Relaxed point defects in Hf2TeSe3 (C2/m)

Each is one defect in a periodic cell, named by the atoms that it adds and removes. Nearby atoms may have rearranged, and its site needn't be the most stable one. Unless it was free, the lattice is the bulk crystal's, which may come from another functional.

Hf in place of one Te atom (Hf17Se24Te7, charge -1, atomic moments summing to 0.4 μB), loosely relaxed in r2SCAN+rVV10:
48
Lattice="6.5818 -7.6094 -6.417 -6.5818 -7.6094 6.417 -6.6011 -7.6094 -6.4361" pbc="T T T"
Hf -1.107 -15.218 -9.173
Te 1.1 -11.371 -8.278
Se -2.26 -17.226 -8.17
Se -2.26 -13.21 -8.17
Se -2.216 -9.503 -7.97
Se 4.427 -9.449 -7.859
Hf -3.172 -15.218 -6.553
Hf -0.053 -13.439 -6.576
Hf -6.472 -20.692 -6.549
Hf -3.275 -18.913 -6.454
Hf -3.275 -11.523 -6.453
Hf -6.472 -9.745 -6.549
Hf -6.59 -17.106 -6.432
Hf -6.59 -13.331 -6.432
Hf -0.093 -9.531 -6.437
Hf -3.272 -7.609 -6.415
Se -7.695 -19.057 -4.892
Se -4.365 -17.07 -4.946
Se -1.093 -15.219 -4.921
Se -4.366 -13.366 -4.946
Se -7.694 -11.38 -4.892
Se -4.447 -9.519 -4.927
Se 2.208 -9.493 -4.908
Se -1.12 -7.609 -4.889
Te -7.725 -15.218 -4.633
Te -1.079 -11.457 -4.641
Te -5.482 -11.457 -1.862
Se -5.361 -7.609 -1.769
Te 1.054 -7.609 -1.844
Se -5.549 -15.218 -1.592
Se -8.797 -13.324 -1.553
Se 1.134 -11.346 -1.63
Se 1.134 -3.872 -1.63
Se -2.163 -9.52 -1.549
Se -2.163 -5.697 -1.549
Se -2.155 -13.378 -1.441
Hf -6.635 -9.389 -0.159
Hf -3.531 -15.218 -0.115
Hf -6.674 -13.296 -0.02
Hf -3.278 -11.373 -0.017
Hf -3.396 -7.609 -0.048
Hf -3.278 -3.844 -0.017
Se -11.028 -13.308 1.49
Se -4.373 -13.334 1.509
Se -4.438 -9.506 1.468
Se -4.437 -5.712 1.467
Te -7.661 -11.37 1.776
Te -5.523 -7.609 4.649

Hf in place of one Te atom (Hf17Se24Te7, charge +5, atomic moments summing to 0.5 μB), loosely relaxed in r2SCAN+rVV10:
48
Lattice="6.5818 -7.6094 -6.417 -6.5818 -7.6094 6.417 -6.6011 -7.6094 -6.4361" pbc="T T T"
Hf -1.192 -15.218 -9.259
Te 1.095 -11.396 -8.225
Se -2.208 -17.131 -8.045
Se -2.208 -13.305 -8.046
Se -2.204 -9.548 -7.968
Se 4.386 -9.448 -7.948
Hf 3.336 -11.352 -6.413
Hf -3.368 -11.309 -6.382
Hf -0.059 -9.473 -6.404
Hf -3.367 -15.218 -6.298
Hf 0.07 -13.267 -6.328
Se -1.089 -15.218 -4.954
Se -7.67 -19.112 -4.9
Se -4.384 -17.148 -4.919
Se -4.383 -13.288 -4.917
Se -7.671 -11.325 -4.901
Se -4.506 -9.454 -4.936
Se 2.226 -9.462 -4.889
Se -1.15 -7.609 -4.876
Te -7.648 -15.218 -4.59
Te -1.155 -11.404 -4.593
Te -5.485 -11.432 -1.807
Te 1.089 -7.611 -1.789
Se -5.551 -7.609 -1.678
Se -5.58 -15.218 -1.612
Se -8.785 -13.279 -1.551
Se 1.152 -11.355 -1.643
Se 1.152 -3.861 -1.643
Se -2.196 -13.379 -1.53
Se -2.19 -9.498 -1.524
Se -2.19 -5.719 -1.523
Hf -3.531 -15.219 -0.16
Hf 0.062 -13.131 -0.203
Hf 0.062 -2.086 -0.203
Hf -9.865 -15.218 -0.055
Hf -6.641 -13.353 0.013
Hf -9.949 -11.519 0.034
Hf -3.245 -11.474 0.004
Hf -0.013 -9.561 -0.017
Hf -3.156 -7.609 0.033
Hf -0.012 -5.657 -0.017
Hf -6.512 -9.56 0.089
Se -11.089 -13.373 1.481
Se -4.355 -13.365 1.526
Se -4.378 -9.501 1.502
Se -4.378 -5.717 1.501
Te -7.738 -11.422 1.825
Te -5.518 -7.609 4.57
